Relaxed crystal structures

RaP8 (P-1), relaxed in r2SCAN:
{"group": "P-1", "cell": {"a": 6.945, "b": 7.411, "c": 8.724, "alpha": 86.52, "beta": 83.36, "gamma": 69.96}, "sites": [["Ra", "2i", 0.238, 0.162, 0.317], ["P", "2i", 0.0188, 0.83, 0.2029], ["P", "2i", 0.1003, 0.7266, 0.9619], ["P", "2i", 0.1087, 0.3747, 0.6771], ["P", "2i", 0.2593, 0.9191, 0.8429], ["P", "2i", 0.2667, 0.8198, 0.6073], ["P", "2i", 0.3579, 0.4559, 0.9958], ["P", "2i", 0.4091, 0.3217, 0.76], ["P", "2i", 0.4888, 0.4587, 0.3822]]}

BaAs8 (P-1), relaxed in r2SCAN:
{"group": "P-1", "cell": {"a": 7.119, "b": 7.79, "c": 9.287, "alpha": 85.89, "beta": 85.45, "gamma": 70.96}, "sites": [["Ba", "2i", 0.231, 0.1691, 0.3307], ["As", "2i", 0.0411, 0.831, 0.2041], ["As", "2i", 0.0862, 0.7235, 0.9572], ["As", "2i", 0.0904, 0.3853, 0.6593], ["As", "2i", 0.2693, 0.9225, 0.8436], ["As", "2i", 0.2615, 0.8305, 0.5982], ["As", "2i", 0.3577, 0.4394, 1.0035], ["As", "2i", 0.4129, 0.3064, 0.7583], ["As", "2i", 0.4745, 0.4582, 0.3813]]}

SrP8 (P-1), relaxed in r2SCAN:
{"group": "P-1", "cell": {"a": 6.639, "b": 7.19, "c": 8.584, "alpha": 86.69, "beta": 84.96, "gamma": 71.36}, "sites": [["Sr", "2i", 0.2241, 0.1747, 0.3284], ["P", "2i", 0.0277, 0.8362, 0.1996], ["P", "2i", 0.0968, 0.7284, 0.9568], ["P", "2i", 0.094, 0.3773, 0.6688], ["P", "2i", 0.2709, 0.9229, 0.8419], ["P", "2i", 0.2642, 0.8305, 0.6012], ["P", "2i", 0.3551, 0.4493, 0.9971], ["P", "2i", 0.4082, 0.3176, 0.7574], ["P", "2i", 0.4866, 0.4534, 0.3827]]}

RaAs8 (P-1), relaxed in r2SCAN:
{"group": "P-1", "cell": {"a": 7.232, "b": 7.882, "c": 9.34, "alpha": 85.75, "beta": 84.91, "gamma": 70.39}, "sites": [["Ra", "2i", 0.2353, 0.1648, 0.327], ["As", "2i", 0.0378, 0.8289, 0.2058], ["As", "2i", 0.0878, 0.7236, 0.9596], ["As", "2i", 0.0956, 0.3845, 0.6622], ["As", "2i", 0.2656, 0.9209, 0.8439], ["As", "2i", 0.2628, 0.8262, 0.6006], ["As", "2i", 0.3588, 0.4419, 1.0033], ["As", "2i", 0.4128, 0.3078, 0.7597], ["As", "2i", 0.4751, 0.4609, 0.3811]]}

BaSb8 (P-1), relaxed in r2SCAN:
{"group": "P-1", "cell": {"a": 7.737, "b": 8.585, "c": 10.379, "alpha": 86.61, "beta": 87.83, "gamma": 72.81}, "sites": [["Ba", "2i", 0.211, 0.1755, 0.3444], ["Sb", "2i", 0.0519, 0.8384, 0.2013], ["Sb", "2i", 0.08, 0.72, 0.9479], ["Sb", "2i", 0.076, 0.3914, 0.6472], ["Sb", "2i", 0.2893, 0.9293, 0.8514], ["Sb", "2i", 0.2637, 0.842, 0.5945], ["Sb", "2i", 0.357, 0.4247, 0.0095], ["Sb", "2i", 0.4219, 0.2901, 0.7565], ["Sb", "2i", 0.4592, 0.4565, 0.3788]]}

NaSb (P21/c), relaxed in HSEsol:
{"group": "P2_1/c", "cell": {"a": 6.734, "b": 6.287, "c": 12.369, "beta": 117.53}, "sites": [["Na", "4e", 0.2276, 0.3977, 0.3264], ["Na", "4e", 0.2325, 0.6615, 0.0387], ["Sb", "4e", 0.3088, 0.8999, 0.2959], ["Sb", "4e", 0.2913, 0.1597, 0.105]]}

P (Cmce), relaxed in r2SCAN:
{"group": "Cmce", "cell": {"a": 3.299, "b": 11.022, "c": 4.555}, "sites": [["P", "8f", 0, 0.0954, 0.0885]]}
